Relaxed structures from a DFT study of N on O's site in amorphous In-Ga oxide (In:Ga = 3:1)

They can include metastable forms and reference structures, such as a clean host or a free molecule. Learned potentials proposed many of the starting structures, and made any amorphous part.

A periodic cell (Ga18In54NO107, charge +1), relaxed in r2SCAN:
180
Lattice="13.2629 0 0 0 13.2629 0 0 0 13.2629" pbc="T T T"
O 1.525 1.274 0.133
O 4.327 10.069 0.099
O 8.886 5.922 0.172
O 9.062 1.072 0.34
Ga 7.315 1.537 0.451
O 5.119 7.491 0.457
O 10.746 8.845 0.505
O 0.655 4.172 0.773
O 12.341 11.73 0.773
O 3.991 12.724 0.813
In 11.896 4.908 1.006
O 7.777 9.033 1.012
In 7.409 4.825 1.106
O 1.004 9.189 1.094
In 2.525 10.732 1.149
O 9.504 11.374 1.125
In 10.306 2.224 1.465
In 3.994 6.072 1.532
In 9.326 7.616 1.589
O 6.412 11.378 1.569
O 2.843 2.872 1.749
In 5.573 9.232 1.65
O 5.506 4.67 1.824
O 1.86 6.584 1.807
In 11.298 10.357 1.992
In 1.982 0.94 2.161
O 6.553 1.481 2.151
O 11.795 3.272 2.278
O 8.689 3.561 2.271
N 10.907 6.223 2.33
In 5.451 12.982 2.454
In 1.473 4.51 2.617
In 8.18 10.612 2.606
O 1.601 12.083 2.616
O 7.894 6.35 2.713
In 4.674 3.025 2.784
In 0.439 7.978 2.767
O 3.703 10.158 2.894
O 4.62 7.538 3.101
O 9.778 9.23 3.113
O 12.036 6.641 3.218
O 11.402 12.103 3.245
O 3.744 0.637 3.345
O 0.234 1.046 3.376
O 10.042 1.449 3.41
O 3.376 4.755 3.522
O 6.677 9.314 3.548
Ga 13.175 12.491 3.483
O 12.523 9.516 3.578
In 9.538 5.201 3.651
In 7.9 2.31 3.876
In 6.544 7.159 4.006
Ga 3.487 8.621 4.123
In 3.288 11.907 4.089
O 8.419 12.079 4.076
Ga 10.006 12.983 4.082
In 12.078 2.422 4.207
O 0.491 4.028 4.348
O 1.672 8.699 4.292
O 5.535 11.931 4.375
O 5.766 2.591 4.455
In 10.889 8.603 4.816
O 10.927 4.113 4.897
O 8.251 4.099 5.033
O 5.719 5.508 5.086
O 9.783 6.801 5.142
Ga 6.017 10.175 5.05
O 0.382 11.8 5.129
Ga 3.886 5.319 5.183
Ga 0.35 9.903 5.241
O 8.257 1.172 5.55
In 12.397 5.494 5.5
O 4.402 9.42 5.543
O 12.787 7.514 5.602
O 10.877 0.117 5.664
O 3.358 7.009 5.702
In 7.042 12.782 5.841
O 2.646 1.478 5.945
O 6.791 7.883 5.953
O 2.891 11.83 6.021
In 4.7 2.003 6.133
O 11.92 10.077 6.141
In 1.435 3.197 6.163
Ga 6.865 4.611 6.176
O 12.706 2.404 6.252
O 3.575 3.955 6.402
O 9.475 9.31 6.461
O 6.952 10.73 6.503
In 1.404 7.411 6.576
In 9.76 4.172 6.675
O 1 5.271 6.699
In 8.64 7.374 6.815
O 1.371 9.483 6.808
In 12.248 12.197 6.753
O 5.417 0.264 6.915
Ga 2.294 0.026 6.952
Ga 9.653 0.75 6.979
In 4.97 7.77 6.97
O 6.233 3.24 7.246
Ga 8.631 10.728 7.349
O 8.083 5.351 7.406
O 11.277 5.357 7.359
O 8.575 12.578 7.399
In 3.049 10.424 7.551
O 0.599 0.084 7.723
O 9.374 2.454 7.773
O 5.257 6.011 8.01
In 11.286 9.343 8.034
O 11.124 0.282 8.219
In 12.588 1.888 8.257
O 1.195 3.065 8.337
O 4.609 9.332 8.301
In 4.544 4.049 8.38
O 2.026 6.936 8.533
O 9.957 7.545 8.509
O 3.034 12.423 8.491
Ga 1.331 5.108 8.58
O 12.427 11.108 8.652
O 4.038 1.986 8.758
O 12.576 7.929 8.85
In 7.646 2.932 8.915
Ga 11.569 6.334 8.902
O 9.659 10.498 8.902
In 4.968 0.007 8.959
O 7.173 8.44 9.037
O 6.413 11.669 9.268
O 12.989 5.149 9.42
Ga 6.032 9.871 9.405
In 0.953 12.137 9.482
O 1.94 10.201 9.587
O 2.925 4.575 9.69
O 6.638 1.262 9.82
In 6.246 6.211 9.79
In 10.869 12.05 9.849
Ga 8.766 7.957 9.87
In 1.135 8.189 9.94
In 2.4 2.453 9.994
O 6.042 4.031 9.977
O 12.161 2.176 10.256
O 8.1 6.327 10.483
O 1.73 0.573 10.609
O 8.921 3.374 10.557
O 11.033 6.198 10.731
In 7.607 12.828 10.658
O 9.581 0.171 10.886
O 4.65 6.587 11.048
O 5.221 9.503 11.02
O 12.763 12.521 10.992
O 4.362 12.324 11.118
In 3.278 10.468 11.198
In 10.363 2.115 11.289
Ga 3.11 5.594 11.265
O 1.4 6.326 11.296
In 5.729 2.487 11.444
In 12.923 4.861 11.445
O 9.508 8.584 11.359
O 1.095 3.254 11.577
In 9.395 5.14 11.585
O 13.183 8.903 11.608
In 0.045 1.238 11.825
O 2.734 8.479 11.816
O 10.725 11.056 11.792
O 3.7 2.262 11.865
O 7.474 11.203 11.919
In 11.37 7.898 11.998
Ga 4.574 8.141 12.103
In 3.046 0.218 12.318
In 13.013 10.863 12.33
O 6.403 0.542 12.447
O 11.087 3.995 12.456
O 1.863 11.451 12.49
In 8.985 10.034 12.739
In 5.66 11.723 12.83
O 11.521 1.27 12.946
O 6.996 3.212 12.974
O 3.247 4.899 12.983
O 12.612 6.468 13.005
In 1.222 7.539 13.06
In 10.538 12.692 13.132
Ga 2.174 3.291 13.175

A periodic cell (Ga18In54NO107, charge +1), relaxed in HSE06:
180
Lattice="13.2629 0 0 0 13.2629 0 0 0 13.2629" pbc="T T T"
O 1.53 1.287 0.139
O 4.308 10.095 0.105
O 8.87 5.898 0.167
O 9.068 1.038 0.402
Ga 7.324 1.522 0.461
O 5.078 7.526 0.46
O 10.728 8.834 0.496
O 0.649 4.178 0.815
O 12.318 11.699 0.75
O 4.017 12.765 0.796
In 11.886 4.899 0.995
O 7.779 9.028 1.002
In 7.421 4.802 1.122
O 1.007 9.155 1.115
O 9.503 11.357 1.103
In 2.499 10.708 1.158
In 10.296 2.196 1.506
In 3.994 6.09 1.528
In 9.325 7.608 1.585
In 5.578 9.255 1.63
O 6.404 11.383 1.564
O 2.839 2.868 1.776
O 5.506 4.688 1.805
O 1.866 6.575 1.82
In 11.29 10.346 1.981
In 1.983 0.932 2.166
O 6.556 1.472 2.156
O 11.779 3.27 2.264
O 8.687 3.544 2.292
N 10.913 6.215 2.318
In 5.443 12.99 2.445
In 1.487 4.524 2.638
In 8.18 10.613 2.583
O 1.597 12.075 2.612
O 7.908 6.345 2.728
In 4.67 3.068 2.782
In 0.436 7.962 2.79
O 3.716 10.173 2.881
O 4.623 7.532 3.104
O 9.772 9.231 3.097
O 12.046 6.613 3.166
O 11.411 12.097 3.226
O 3.725 0.597 3.34
O 0.241 1.036 3.378
O 10.102 1.45 3.454
O 3.386 4.765 3.534
O 6.675 9.314 3.526
Ga 13.179 12.482 3.492
O 12.504 9.494 3.574
In 9.562 5.213 3.66
In 7.886 2.321 3.887
In 6.541 7.166 3.994
O 8.43 12.072 4.043
Ga 3.503 8.638 4.106
In 3.29 11.898 4.082
Ga 10.015 12.97 4.078
In 12.109 2.447 4.193
O 1.695 8.746 4.248
O 5.745 2.593 4.439
O 0.509 4.028 4.36
O 5.539 11.944 4.364
In 10.884 8.638 4.804
O 10.95 4.13 4.909
O 8.269 4.102 5.03
Ga 6.023 10.196 5.016
O 5.734 5.512 5.089
O 9.841 6.825 5.135
O 0.361 11.764 5.131
Ga 3.905 5.323 5.194
Ga 0.366 9.865 5.244
O 8.254 1.152 5.514
In 12.414 5.496 5.522
O 12.894 7.479 5.531
O 4.437 9.404 5.517
O 10.844 0.022 5.693
O 3.375 7.005 5.729
In 7.034 12.787 5.83
O 6.822 7.855 5.943
O 2.659 1.493 5.971
O 2.885 11.82 6.01
In 4.707 2.029 6.138
O 12.717 2.387 6.247
In 1.437 3.193 6.187
Ga 6.89 4.629 6.177
O 11.946 10.016 6.158
O 3.588 3.961 6.412
O 9.48 9.325 6.449
O 6.968 10.737 6.464
In 1.439 7.385 6.598
In 9.775 4.171 6.678
O 1.005 5.247 6.729
In 8.677 7.378 6.788
O 1.412 9.453 6.798
In 12.253 12.166 6.753
Ga 2.305 0.02 6.94
O 5.425 0.294 6.906
Ga 9.648 0.735 6.981
In 5.01 7.779 6.962
O 6.245 3.268 7.251
Ga 8.637 10.746 7.325
O 8.12 5.373 7.374
O 11.273 5.378 7.362
O 8.541 12.593 7.399
In 3.045 10.43 7.557
O 0.608 0.063 7.71
O 9.343 2.453 7.743
O 5.257 6.032 8.039
In 11.273 9.354 8.054
O 11.125 0.291 8.216
In 12.608 1.857 8.247
O 4.62 9.348 8.264
O 1.189 3.051 8.358
In 4.553 4.062 8.388
O 9.937 7.566 8.507
O 3.046 12.426 8.477
Ga 1.314 5.098 8.606
O 1.981 6.932 8.566
O 12.422 11.122 8.644
O 4.044 2.001 8.762
In 4.972 0.025 8.942
In 7.644 2.918 8.923
Ga 11.557 6.347 8.913
O 12.552 7.945 8.873
O 9.675 10.537 8.868
O 7.146 8.451 9.088
O 6.383 11.682 9.287
O 12.969 5.154 9.44
Ga 6.006 9.882 9.42
In 0.956 12.147 9.477
O 1.929 10.217 9.602
O 2.922 4.572 9.694
O 6.635 1.264 9.826
In 6.224 6.213 9.824
In 10.865 12.071 9.841
Ga 8.746 7.941 9.877
In 2.412 2.453 10.005
O 6.048 4.028 9.982
In 1.116 8.203 9.954
O 12.174 2.142 10.24
O 8.939 3.37 10.548
O 8.084 6.315 10.488
O 1.728 0.579 10.615
O 10.999 6.219 10.729
In 7.594 12.827 10.668
O 9.559 0.188 10.859
O 5.159 9.5 11.007
O 12.773 12.516 10.98
O 4.632 6.577 11.074
O 4.337 12.323 11.136
In 3.25 10.484 11.227
In 10.383 2.112 11.259
Ga 3.095 5.576 11.281
O 1.398 6.325 11.316
O 9.507 8.603 11.342
In 5.741 2.482 11.451
In 12.925 4.868 11.452
O 1.092 3.258 11.591
In 9.392 5.134 11.58
O 13.159 8.909 11.615
In 0.048 1.236 11.823
O 3.721 2.253 11.841
O 2.7 8.491 11.828
O 10.704 11.084 11.774
O 7.447 11.2 11.92
In 11.354 7.899 11.997
Ga 4.533 8.146 12.099
In 3.05 0.237 12.323
In 13 10.871 12.307
O 6.427 0.542 12.442
O 11.108 4.007 12.428
O 1.842 11.45 12.521
In 8.97 10.036 12.724
In 5.643 11.743 12.833
O 11.508 1.259 12.917
O 7.001 3.195 12.987
O 3.233 4.886 12.997
O 12.603 6.462 12.993
In 1.2 7.534 13.069
In 10.537 12.686 13.133
Ga 2.14 3.3 13.205

A periodic cell (Ga18In54NO107, net moment 1 μB), relaxed in r2SCAN:
180
Lattice="13.2629 0 0 0 13.2629 0 0 0 13.2629" pbc="T T T"
O 8.584 6.013 0.038
O 4.356 10.006 0.125
O 1.487 1.354 0.184
O 9.032 1.105 0.34
O 5.205 7.455 0.424
Ga 7.264 1.501 0.531
O 10.646 8.797 0.498
O 4.042 12.664 0.791
O 0.707 4.195 0.896
O 7.712 9.082 0.98
O 12.328 11.728 0.996
In 7.357 4.786 1.126
In 12.021 4.978 1.12
O 0.997 9.27 1.118
In 2.586 10.786 1.133
O 9.464 11.383 1.13
In 10.295 2.256 1.473
In 4.016 6.069 1.476
In 9.12 7.601 1.536
O 2.017 6.707 1.606
In 5.622 9.188 1.648
O 6.341 11.383 1.646
O 2.924 2.902 1.709
O 5.474 4.661 1.849
In 11.176 10.205 1.973
N 10.561 6.129 2.083
O 6.48 1.381 2.207
O 11.724 3.325 2.344
O 8.625 3.507 2.265
O 1.527 12.238 2.286
In 1.706 1.273 2.354
In 8.112 10.702 2.643
In 5.236 12.927 2.589
In 0.579 7.882 2.741
In 4.643 3.036 2.826
In 1.42 4.655 2.787
O 7.817 6.324 2.762
O 3.553 10.321 3.03
Ga 13.014 12.256 2.989
O 13.067 0.822 3.118
O 4.62 7.635 3.075
O 9.605 9.2 3.097
O 3.5 0.618 3.397
O 9.945 1.357 3.361
O 11.276 11.777 3.418
O 3.376 4.855 3.542
O 13.175 6.002 3.453
O 12.426 9.236 3.499
In 9.535 5.11 3.615
O 6.638 9.354 3.599
In 7.891 2.179 3.886
O 0.993 3.056 4.046
In 6.511 7.199 4.056
Ga 3.51 8.731 4.116
In 2.672 11.998 4.107
Ga 10.033 12.929 4.119
In 12.134 2.36 4.215
O 8.432 12.069 4.168
O 1.7 8.55 4.366
O 5.768 2.573 4.469
O 5.603 12.072 4.473
O 0.565 11.599 4.695
In 10.74 8.838 4.822
O 11.043 4.132 4.873
O 8.336 3.997 5.016
Ga 5.935 10.335 5.026
O 5.772 5.455 5.076
O 10.058 6.785 5.052
Ga 3.936 5.319 5.214
Ga 0.291 9.774 5.225
In 12.212 5.835 5.453
O 4.449 9.388 5.582
O 10.932 0.186 5.659
O 8.272 1.165 5.667
O 3.479 6.991 5.806
O 12.692 7.837 5.862
O 6.97 7.696 6.025
In 7.093 12.742 5.962
O 2.721 1.471 6.055
In 1.443 3.152 6.114
Ga 6.956 4.568 6.14
O 11.91 10.316 6.077
O 3 11.872 6.081
In 4.753 1.993 6.172
O 12.672 2.426 6.294
O 3.587 3.967 6.43
O 0.9 5.27 6.499
In 1.479 7.407 6.479
O 9.519 9.245 6.511
O 6.931 10.675 6.518
In 9.907 3.994 6.651
In 12.338 12.284 6.719
In 8.864 7.189 6.786
O 1.388 9.495 6.799
O 5.483 0.303 7.032
Ga 9.674 0.657 7.037
In 5.118 7.796 6.997
Ga 2.432 0.037 7.072
O 6.253 3.272 7.267
O 11.208 5.451 7.334
O 8.226 5.207 7.374
In 3.078 10.404 7.544
O 8.653 12.431 7.462
Ga 8.528 10.519 7.553
O 0.665 0.1 7.697
O 9.447 2.381 7.852
In 11.442 9.381 7.957
O 5.351 6.063 8.11
O 11.189 0.253 8.238
In 12.601 1.905 8.29
O 1.206 3.105 8.312
O 4.665 9.348 8.33
In 4.551 4.103 8.374
Ga 1.254 5.095 8.472
O 1.937 6.889 8.46
O 10.024 7.566 8.512
O 12.545 11.147 8.64
O 3.082 12.409 8.594
O 4.053 2.037 8.822
O 7.53 9.094 8.8
In 7.685 2.986 8.906
Ga 11.565 6.371 8.914
O 12.561 7.976 8.986
O 9.859 10.444 8.953
In 4.98 0.089 9.056
O 6.415 11.806 9.335
O 12.942 5.129 9.387
Ga 6.045 10.016 9.412
In 0.986 12.154 9.521
O 1.981 10.19 9.563
O 2.915 4.612 9.663
Ga 8.841 8.215 9.773
O 6.7 1.339 9.865
In 1.167 8.207 9.925
In 10.95 12.037 9.883
In 2.401 2.518 10.034
O 6.043 4.025 10.02
In 6.218 6.119 9.968
O 12.15 2.201 10.284
O 8.103 6.558 10.331
O 1.716 0.631 10.626
O 8.935 3.486 10.555
In 7.646 12.907 10.723
O 11.059 6.232 10.762
O 9.646 0.194 10.93
O 5.284 9.524 11.016
O 4.588 6.649 11.055
O 12.796 12.534 11.056
Ga 3.061 5.617 11.239
In 3.31 10.515 11.161
O 4.351 12.364 11.18
In 10.354 2.204 11.341
O 1.374 6.395 11.258
In 12.886 4.92 11.448
O 9.534 8.616 11.363
In 5.719 2.478 11.478
In 9.358 5.28 11.548
O 1.079 3.333 11.607
O 13.211 8.988 11.654
O 2.755 8.542 11.78
In 0.045 1.295 11.859
O 3.696 2.256 11.872
O 10.797 11.082 11.9
O 7.493 11.243 11.941
In 11.413 7.958 11.989
Ga 4.584 8.2 12.136
In 3.01 0.259 12.41
O 6.42 0.535 12.457
O 11.054 4.069 12.506
In 13.048 10.928 12.468
O 1.883 11.479 12.468
In 8.981 10.051 12.737
O 3.27 4.899 12.92
In 5.676 11.746 12.883
O 11.511 1.292 12.988
O 6.947 3.169 13.028
O 12.646 6.523 13.033
In 1.25 7.635 13.032
Ga 2.17 3.348 13.228
In 10.475 12.743 13.161

A periodic cell (Ga18In54NO107, net moment 1 μB), relaxed in HSE06:
180
Lattice="13.2629 0 0 0 13.2629 0 0 0 13.2629" pbc="T T T"
Ga 2.142 3.348 0.004
O 8.585 5.99 0.024
O 4.342 10.026 0.126
O 1.487 1.338 0.168
O 9.042 1.11 0.305
O 5.187 7.485 0.411
Ga 7.272 1.482 0.53
O 10.647 8.799 0.488
O 4.014 12.683 0.802
O 12.279 11.71 0.884
O 0.708 4.188 0.956
O 7.727 9.071 0.963
In 7.374 4.774 1.12
In 12.007 4.938 1.097
O 1.007 9.231 1.132
In 2.557 10.77 1.132
O 9.459 11.377 1.105
In 10.265 2.223 1.497
In 4.017 6.101 1.454
In 9.138 7.598 1.522
O 2.02 6.7 1.619
In 5.639 9.198 1.618
O 6.332 11.374 1.637
O 2.937 2.834 1.726
O 5.48 4.703 1.821
In 11.204 10.228 1.945
N 10.556 6.096 2.062
O 6.517 1.335 2.21
In 1.779 1.149 2.288
O 11.707 3.289 2.333
O 8.624 3.509 2.263
O 1.468 12.163 2.33
In 8.123 10.692 2.611
In 5.239 12.92 2.592
In 4.633 3.125 2.824
In 1.42 4.71 2.815
O 7.839 6.33 2.763
In 0.587 7.906 2.767
O 3.549 10.315 3.012
O 4.633 7.632 3.059
O 9.638 9.213 3.061
O 13.192 0.856 3.231
Ga 13.045 12.291 3.178
O 9.87 1.312 3.329
O 3.475 0.503 3.415
O 11.297 11.825 3.367
O 3.388 4.864 3.543
O 13.18 6.046 3.47
O 12.428 9.264 3.509
In 9.541 5.116 3.619
O 6.655 9.339 3.566
In 7.879 2.17 3.871
In 6.512 7.195 4.036
O 0.974 3.215 4.146
Ga 3.53 8.731 4.095
In 2.685 11.927 4.13
Ga 10.011 12.918 4.12
In 12.23 2.45 4.218
O 8.46 11.985 4.176
O 5.734 2.559 4.433
O 1.728 8.569 4.365
O 5.635 12.05 4.458
In 10.729 8.879 4.802
O 0.575 11.585 4.797
O 11.059 4.165 4.875
O 8.348 3.982 5.001
O 10.098 6.819 5.041
Ga 5.973 10.314 5.004
O 5.788 5.447 5.063
Ga 3.955 5.318 5.221
Ga 0.293 9.724 5.279
In 12.23 5.869 5.459
O 4.492 9.36 5.543
O 8.261 1.126 5.622
O 10.915 0.136 5.663
O 3.493 6.974 5.832
O 12.771 7.846 5.855
O 6.972 7.683 6.002
In 7.081 12.728 5.957
O 2.728 1.496 6.087
Ga 6.981 4.575 6.13
O 11.908 10.297 6.098
O 3.023 11.862 6.098
In 4.756 2.014 6.162
In 1.448 3.172 6.173
O 12.67 2.433 6.316
O 3.61 3.972 6.44
In 1.518 7.397 6.52
O 9.513 9.254 6.492
O 6.937 10.67 6.511
In 9.923 4.016 6.647
O 0.91 5.285 6.555
In 12.324 12.273 6.738
In 8.879 7.214 6.754
O 1.433 9.476 6.82
O 5.492 0.336 7.018
Ga 9.659 0.654 7.017
In 5.138 7.798 6.988
Ga 2.427 0.036 7.057
O 6.27 3.293 7.268
O 8.258 5.246 7.318
O 11.221 5.47 7.329
Ga 8.531 10.53 7.541
O 8.628 12.443 7.457
In 3.078 10.419 7.58
O 0.663 0.092 7.687
O 9.41 2.393 7.801
In 11.429 9.399 7.979
O 5.347 6.076 8.131
O 11.179 0.268 8.224
In 12.605 1.891 8.293
O 1.196 3.109 8.35
O 4.68 9.361 8.294
In 4.561 4.106 8.38
Ga 1.247 5.109 8.506
O 1.928 6.902 8.507
O 10.007 7.58 8.502
O 12.542 11.164 8.637
O 3.08 12.428 8.591
O 4.057 2.052 8.836
O 7.535 9.124 8.824
In 7.683 2.952 8.913
Ga 11.555 6.391 8.913
O 9.87 10.484 8.914
In 4.98 0.109 9.029
O 12.55 7.993 8.983
O 12.929 5.151 9.405
Ga 6.034 10.028 9.411
O 6.381 11.823 9.351
In 0.984 12.168 9.51
O 1.97 10.206 9.589
O 2.919 4.608 9.672
Ga 8.818 8.19 9.776
O 6.689 1.336 9.876
In 1.147 8.217 9.943
In 10.928 12.068 9.862
O 6.051 4.015 10.022
In 6.198 6.102 9.986
In 2.409 2.521 10.051
O 12.144 2.185 10.275
O 8.076 6.549 10.338
O 8.947 3.478 10.545
O 1.705 0.64 10.626
In 7.626 12.9 10.737
O 11.031 6.247 10.754
O 9.61 0.221 10.872
O 5.235 9.508 10.986
O 12.79 12.538 11.026
O 4.58 6.62 11.083
In 3.288 10.514 11.193
O 4.329 12.347 11.2
In 10.353 2.189 11.334
Ga 3.046 5.6 11.256
O 1.371 6.392 11.277
O 9.531 8.625 11.35
In 12.879 4.92 11.445
In 5.721 2.471 11.484
In 9.354 5.27 11.534
O 1.072 3.335 11.634
O 13.185 8.975 11.658
In 0.038 1.293 11.847
O 2.732 8.538 11.797
O 10.742 11.113 11.84
O 3.709 2.238 11.854
O 7.455 11.234 11.941
In 11.394 7.944 11.997
Ga 4.56 8.197 12.117
In 3.012 0.258 12.391
In 13.023 10.929 12.403
O 6.418 0.528 12.459
O 11.075 4.074 12.48
O 1.858 11.469 12.482
In 8.971 10.062 12.713
O 3.25 4.882 12.94
In 5.651 11.76 12.891
O 11.509 1.286 12.963
O 6.927 3.151 13.044
O 12.636 6.5 13.025
In 1.23 7.617 13.046
In 10.504 12.727 13.161

A periodic cell (Ga18In54NO107, charge -1), relaxed in r2SCAN:
180
Lattice="13.2629 0 0 0 13.2629 0 0 0 13.2629" pbc="T T T"
O 8.585 6.027 0.042
O 9.079 1.202 0.184
O 1.508 1.387 0.178
O 4.35 10.006 0.188
O 5.193 7.45 0.419
O 10.669 8.836 0.447
Ga 7.3 1.528 0.493
O 4.069 12.686 0.782
O 0.634 4.245 0.905
O 7.764 9.042 1.013
O 12.336 11.71 0.991
In 7.346 4.831 1.136
O 9.47 11.384 1.143
In 11.922 5.092 1.181
O 0.982 9.256 1.171
In 2.569 10.775 1.153
In 10.349 2.32 1.398
In 3.994 6.086 1.49
In 9.242 7.539 1.545
O 1.986 6.701 1.618
In 5.668 9.171 1.639
O 6.37 11.376 1.647
O 2.889 2.962 1.713
O 5.459 4.68 1.857
In 11.2 10.18 1.992
O 6.543 1.367 2.179
O 8.663 3.551 2.208
N 10.815 6.384 2.347
O 1.536 12.274 2.28
In 1.704 1.304 2.353
O 11.707 3.381 2.404
In 5.27 12.938 2.569
In 8.137 10.671 2.657
In 1.406 4.632 2.802
O 7.83 6.335 2.763
In 0.551 7.841 2.802
In 4.607 3.076 2.852
Ga 13.012 12.296 2.949
O 13.028 0.861 3.028
O 4.605 7.671 3.077
O 9.646 9.206 3.117
O 3.531 10.371 3.059
O 9.856 1.301 3.19
O 3.531 0.658 3.368
O 11.293 11.791 3.396
O 3.375 4.861 3.553
In 9.635 5.161 3.568
O 12.465 9.264 3.561
O 6.644 9.362 3.611
In 7.915 2.233 3.796
O 0.198 6.02 3.786
O 1.039 2.998 4.046
In 6.511 7.199 4.041
Ga 3.5 8.777 4.125
In 2.686 12.058 4.107
Ga 10.033 12.948 4.051
In 12.159 2.354 4.235
O 8.468 12.025 4.204
O 1.684 8.622 4.393
O 5.769 2.574 4.454
O 5.623 12.07 4.465
O 0.56 11.704 4.693
In 10.785 8.673 4.793
O 11.057 4.101 4.917
O 8.333 4.047 4.955
O 5.747 5.48 5.07
Ga 5.963 10.332 5.053
Ga 3.91 5.35 5.227
O 9.985 6.714 5.189
Ga 0.291 9.889 5.206
O 10.977 0.315 5.546
O 8.284 1.23 5.579
In 12.229 5.772 5.551
O 4.445 9.428 5.597
O 3.44 7.025 5.795
In 7.101 12.805 5.887
O 6.897 7.778 6.007
O 12.573 7.809 5.989
O 2.736 1.462 6.05
In 1.476 3.16 6.132
Ga 6.933 4.544 6.082
O 11.909 10.366 6.074
O 2.987 11.884 6.081
In 4.762 1.995 6.178
O 12.745 2.404 6.295
O 3.588 3.973 6.425
In 1.429 7.435 6.448
O 9.54 9.251 6.44
O 6.979 10.7 6.541
In 9.829 4.085 6.626
O 0.928 5.265 6.573
In 12.315 12.336 6.685
In 8.745 7.249 6.809
O 1.33 9.532 6.803
Ga 9.706 0.782 6.929
O 5.511 0.297 7.021
In 5.068 7.819 7.014
Ga 2.431 0.046 7.088
O 6.251 3.263 7.241
Ga 8.691 10.69 7.306
O 8.717 12.537 7.312
O 8.143 5.238 7.356
O 11.25 5.345 7.428
In 3.043 10.414 7.543
O 0.663 0.085 7.704
O 9.424 2.44 7.81
In 11.421 9.352 7.921
O 5.279 6.064 8.073
O 11.186 0.294 8.165
In 12.597 1.945 8.3
O 1.206 3.103 8.344
O 4.619 9.373 8.346
In 4.563 4.102 8.381
Ga 1.27 5.124 8.508
O 1.897 6.954 8.451
O 9.974 7.547 8.495
O 12.471 11.145 8.648
O 3.089 12.407 8.597
O 4.052 2.025 8.779
O 9.742 10.462 8.847
In 7.676 3.008 8.908
In 5.003 0.055 9.044
Ga 11.538 6.343 8.958
O 12.463 7.995 9.105
O 7.15 8.485 9.101
O 6.457 11.723 9.321
O 12.977 5.169 9.449
Ga 6.043 9.934 9.445
In 0.947 12.158 9.512
O 1.933 10.21 9.569
O 2.913 4.634 9.66
O 6.687 1.317 9.838
Ga 8.779 7.986 9.833
In 10.904 12.018 9.846
In 6.238 6.262 9.87
In 1.131 8.215 9.945
In 2.424 2.519 10.033
O 6.05 4.074 9.991
O 12.124 2.193 10.299
O 8.163 6.301 10.352
O 1.72 0.631 10.623
O 8.911 3.372 10.591
In 7.624 12.88 10.73
O 11.011 6.165 10.786
O 9.626 0.149 10.856
O 4.602 6.691 11.033
O 12.779 12.54 11.042
O 5.222 9.596 11.069
Ga 3.086 5.647 11.236
In 3.274 10.549 11.154
O 4.359 12.382 11.169
O 1.398 6.418 11.278
O 9.525 8.634 11.309
In 10.327 2.111 11.375
In 5.748 2.51 11.446
In 12.88 4.915 11.5
O 1.073 3.338 11.612
In 9.354 5.141 11.628
O 13.207 8.998 11.675
In 0.061 1.294 11.847
O 3.731 2.259 11.819
O 2.733 8.582 11.814
In 11.397 7.953 11.93
O 10.78 11.091 11.88
O 7.492 11.222 11.964
Ga 4.555 8.222 12.148
In 3.037 0.29 12.409
O 6.442 0.536 12.444
In 13.035 10.938 12.448
O 1.878 11.499 12.491
O 11.015 4 12.599
In 8.985 10.026 12.749
O 3.255 4.913 12.919
In 5.671 11.73 12.884
O 11.561 1.24 13.001
O 6.928 3.2 13.027
O 12.623 6.526 12.985
In 1.226 7.646 13.056
Ga 2.107 3.404 13.248
In 10.491 12.722 13.192
